Relaxed structures from a DFT study of one Ir atom on free-standing monolayer 1T-PtSe2 with one Se vacancy in the upper face

They can include metastable forms and reference structures, such as a clean host or a free molecule. Learned potentials proposed many of the starting structures, and made any amorphous part.

A slab (IrPt16Se31, net moment 1 μB), relaxed in r2SCAN+rVV10:
48
Lattice="14.737 0 0 -7.3685 12.7626 0 0 0 17" pbc="T T F"
Ir 14.735 0.001 6.326
Se -0.002 1.964 7.765
Se -5.67 11.782 7.765
Se 5.666 11.782 7.765
Se 7.366 2.139 7.999
Se 3.722 2.151 7.952
Se 11.01 2.152 7.952
Se -1.84 5.326 7.987
Se 1.836 5.326 7.987
Se 5.534 5.313 7.999
Se 9.199 5.313 7.999
Se -3.678 8.51 7.987
Se -0.002 8.51 7.995
Se 3.674 8.51 7.987
Se 7.366 8.463 7.952
Se -1.84 11.693 7.988
Se 1.836 11.693 7.988
Pt 1.802 1.043 9.166
Pt 12.931 1.043 9.166
Pt 7.366 10.681 9.166
Pt 5.5 1.062 9.311
Pt 9.232 1.062 9.311
Pt 3.668 4.236 9.311
Pt 11.065 4.236 9.311
Pt -0.002 4.265 9.292
Pt 7.366 4.255 9.338
Pt -1.84 7.448 9.328
Pt 1.836 7.448 9.328
Pt 5.534 7.468 9.311
Pt 9.199 7.468 9.311
Pt -3.678 10.632 9.292
Pt -0.002 10.632 9.328
Pt 3.674 10.632 9.292
Se 3.588 0.002 10.574
Se 7.366 0.012 10.63
Se 11.145 0.001 10.574
Se 1.793 3.11 10.574
Se 12.939 3.11 10.574
Se 3.691 6.377 10.63
Se 11.041 6.377 10.63
Se 5.572 9.654 10.574
Se 9.161 9.654 10.574
Se 5.511 3.184 10.651
Se 9.222 3.184 10.651
Se -0.002 6.428 10.674
Se 7.366 6.398 10.651
Se -1.805 9.55 10.674
Se 1.801 9.55 10.674

A slab (IrPt16Se31, net moment 3 μB), relaxed in r2SCAN+rVV10:
48
Lattice="14.737 0 0 -7.3685 12.7626 0 0 0 17" pbc="T T F"
Se -0.002 2.141 7.132
Se -5.517 11.693 7.133
Se 5.513 11.693 7.133
Se 7.366 2.128 7.221
Se 3.746 2.165 7.155
Se 10.986 2.165 7.155
Se -1.851 5.319 7.198
Se 1.846 5.319 7.198
Se 5.524 5.319 7.221
Se 9.208 5.319 7.222
Se 7.367 8.435 7.156
Se -3.69 8.505 7.2
Se -0.002 8.51 7.197
Se 3.685 8.504 7.198
Se -1.842 11.706 7.199
Se 1.837 11.706 7.199
Pt 1.848 1.069 8.433
Pt 12.886 1.069 8.434
Pt 7.366 10.628 8.434
Pt 5.517 1.064 8.537
Pt 9.216 1.063 8.537
Pt 11.055 4.25 8.536
Pt -0.002 4.25 8.503
Pt 3.677 4.25 8.537
Pt 7.366 4.255 8.542
Pt -1.845 7.445 8.524
Pt 1.841 7.445 8.524
Pt 5.527 7.452 8.537
Pt 9.206 7.453 8.538
Pt -3.691 10.639 8.505
Pt -0.002 10.638 8.525
Pt 3.687 10.64 8.503
Ir -0.001 0.001 9.768
Se 3.626 0.001 9.825
Se 11.106 0.001 9.824
Se -1.816 3.144 9.824
Se 1.811 3.143 9.824
Se -0.002 6.373 9.846
Se -5.556 9.622 9.826
Se -1.851 9.577 9.847
Se 1.848 9.578 9.846
Se 5.551 9.621 9.825
Se 5.519 3.189 9.867
Se 9.214 3.189 9.867
Se -3.68 6.385 9.864
Se 3.676 6.385 9.864
Se 7.366 6.389 9.868
Se -0.001 12.757 9.864

A slab (IrPt16Se31, net moment 3 μB), relaxed in r2SCAN+rVV10:
48
Lattice="14.737 0 0 -7.3685 12.7626 0 0 0 17" pbc="T T F"
Se -5.511 11.692 6.925
Se 3.869 2.187 6.959
Se 1.865 5.265 7.005
Se 7.409 8.319 6.957
Se -0.004 8.511 7.032
Se 3.741 8.515 7.004
Se -0.02 2.169 7.105
Se 5.607 5.271 7.07
Se -3.682 8.488 7.052
Se -1.823 11.707 7.053
Se 5.478 11.694 7.1
Se 7.455 2.12 7.178
Se 9.26 5.246 7.177
Se -1.867 5.311 7.16
Se 1.835 11.724 7.159
Se 11.195 2.045 7.625
Pt 1.905 1.095 8.171
Pt 7.372 10.566 8.168
Pt 1.866 7.431 8.313
Pt -3.698 10.644 8.33
Pt 5.532 1.05 8.414
Pt 3.723 4.239 8.357
Pt 0.044 4.296 8.423
Pt 5.559 7.419 8.356
Pt 9.225 7.447 8.413
Pt -1.836 7.468 8.407
Pt -0.017 10.618 8.408
Pt 3.67 10.576 8.421
Pt 7.394 4.24 8.487
Ir 14.125 0.352 8.564
Pt 9.168 1.003 8.621
Pt 11.084 4.322 8.621
Se 3.604 0.009 9.62
Se 1.891 3.129 9.642
Se 5.605 9.562 9.639
Se 9.161 9.638 9.618
Pt 12.231 1.448 9.738
Se 0.057 6.45 9.711
Se 3.686 6.381 9.674
Se 1.812 9.489 9.711
Se -1.874 9.59 9.71
Se 5.513 3.178 9.753
Se 7.373 6.4 9.752
Se -3.674 6.497 9.807
Se -0.095 12.696 9.807
Se 9.187 3.204 9.943
Se -1.687 3.645 10.075
Se 3.369 12.4 10.074

A slab (IrPt16Se31, net moment 3 μB), relaxed in r2SCAN+rVV10:
48
Lattice="14.737 0 0 -7.3685 12.7626 0 0 0 17" pbc="T T F"
Se 0.391 2.355 6.792
Se 4.033 2.296 7.046
Se 5.45 11.431 7.032
Se -5.654 11.721 6.953
Se 10.87 2.249 7.062
Se -1.846 5.347 7.148
Se 7.374 8.268 7.117
Se 7.447 2.138 7.238
Se 5.573 5.337 7.226
Se 9.212 5.334 7.205
Se 1.901 5.366 7.176
Se -3.711 8.527 7.182
Se 0.001 8.519 7.208
Se -1.837 11.728 7.191
Se 3.674 8.516 7.268
Se 1.846 11.697 7.291
Ir 14.406 0.319 7.791
Pt 2.077 1.187 8.176
Pt 7.329 10.483 8.336
Pt 0.02 4.223 8.393
Pt 5.589 1.083 8.542
Pt 3.738 4.287 8.516
Pt 11.069 4.277 8.499
Pt -1.854 7.457 8.505
Pt -3.739 10.682 8.47
Pt 12.212 1.014 8.615
Pt 9.246 1.07 8.606
Pt 7.404 4.268 8.556
Pt 1.82 7.436 8.565
Pt 5.532 7.433 8.569
Pt 9.22 7.455 8.553
Pt -0.025 10.639 8.551
Pt 3.651 10.609 8.649
Se 3.627 0.063 9.726
Se 1.863 3.125 9.689
Se 12.922 3.084 9.69
Se -0.046 6.338 9.849
Se -1.901 9.593 9.818
Se 9.15 9.646 9.772
Se 5.557 3.209 9.878
Se 9.256 3.225 9.894
Se -3.656 6.388 9.861
Se 3.66 6.391 9.906
Se 7.384 6.385 9.89
Se 1.754 9.53 9.936
Se 5.591 9.584 9.856
Se -0.002 12.746 9.918
Se 3.464 12.551 10.208

A slab (IrPt16Se31, net moment 3 μB), relaxed in r2SCAN+rVV10:
48
Lattice="14.737 0 0 -7.3685 12.7626 0 0 0 17" pbc="T T F"
Se 5.526 11.248 6.79
Se -5.607 11.797 6.95
Se 0.2 2.325 7.028
Se 7.399 8.123 7.041
Se 3.9 2.24 7.112
Se 10.861 2.221 7.062
Se 1.817 11.686 7.146
Se 7.359 2.116 7.202
Se 9.243 5.242 7.235
Se 5.536 5.266 7.222
Se 3.674 8.431 7.172
Se -3.704 8.487 7.187
Se -0.006 8.5 7.205
Se -1.868 11.71 7.178
Se -1.836 5.313 7.287
Se 1.833 5.319 7.263
Ir 14.295 0.13 7.787
Pt 7.382 10.372 8.174
Pt 1.959 1.171 8.332
Pt 3.723 10.632 8.39
Pt 5.526 1.048 8.549
Pt 9.202 1.035 8.498
Pt 5.528 7.38 8.511
Pt 9.227 7.381 8.538
Pt -1.855 7.462 8.547
Pt -0.013 10.637 8.502
Pt -3.749 10.657 8.466
Pt 12.597 1.681 8.622
Pt 7.377 4.215 8.552
Pt 11.067 4.219 8.604
Pt 0.008 4.292 8.645
Pt 3.7 4.253 8.564
Pt 1.842 7.466 8.56
Se 11.16 0.026 9.69
Se 5.596 9.584 9.685
Se 9.13 9.589 9.722
Se 3.594 0.013 9.769
Se -1.887 9.61 9.815
Se 1.859 9.63 9.845
Se 1.867 3.126 9.851
Se 9.206 3.133 9.892
Se 5.533 3.173 9.885
Se 7.37 6.345 9.874
Se -3.669 6.39 9.914
Se 3.667 6.395 9.901
Se -0.005 6.475 9.932
Se 0.01 12.733 9.858
Se -1.766 3.49 10.21

A slab (Pt16Se31), relaxed in r2SCAN+rVV10:
47
Lattice="14.737 0 0 -7.3685 12.7626 0 0 0 17" pbc="T T F"
Se -0.034 2.121 7.129
Se -5.567 11.704 7.129
Se 5.499 11.704 7.13
Se 3.678 2.145 7.186
Se 7.335 2.143 7.215
Se 10.992 2.144 7.187
Se -1.883 5.312 7.18
Se 1.815 5.312 7.18
Se 5.505 5.312 7.215
Se 9.164 5.312 7.215
Se -3.727 8.507 7.18
Se -0.034 8.51 7.18
Se 3.66 8.507 7.18
Se 7.334 8.478 7.186
Se -1.878 11.71 7.18
Se 1.811 11.71 7.18
Pt 1.776 1.047 8.418
Pt 12.894 1.046 8.42
Pt 7.335 10.674 8.419
Pt 5.47 1.063 8.528
Pt 9.2 1.063 8.528
Pt -0.034 4.242 8.484
Pt 3.637 4.237 8.528
Pt 11.033 4.237 8.528
Pt -1.879 7.444 8.503
Pt 1.811 7.444 8.503
Pt 5.502 7.468 8.528
Pt 9.167 7.467 8.528
Pt -3.73 10.644 8.484
Pt -0.034 10.641 8.503
Pt 3.662 10.644 8.484
Pt 7.335 4.256 8.557
Se 3.574 0 9.809
Se 7.335 0.002 9.835
Se 11.096 -0.001 9.809
Se 1.768 3.127 9.809
Se 12.901 3.127 9.809
Se -0.034 6.374 9.824
Se 3.651 6.383 9.835
Se 11.018 6.383 9.835
Se -1.884 9.578 9.824
Se 1.816 9.578 9.824
Se 5.529 9.641 9.809
Se 9.14 9.641 9.809
Se 5.48 3.185 9.871
Se 9.189 3.185 9.871
Se 7.335 6.397 9.871
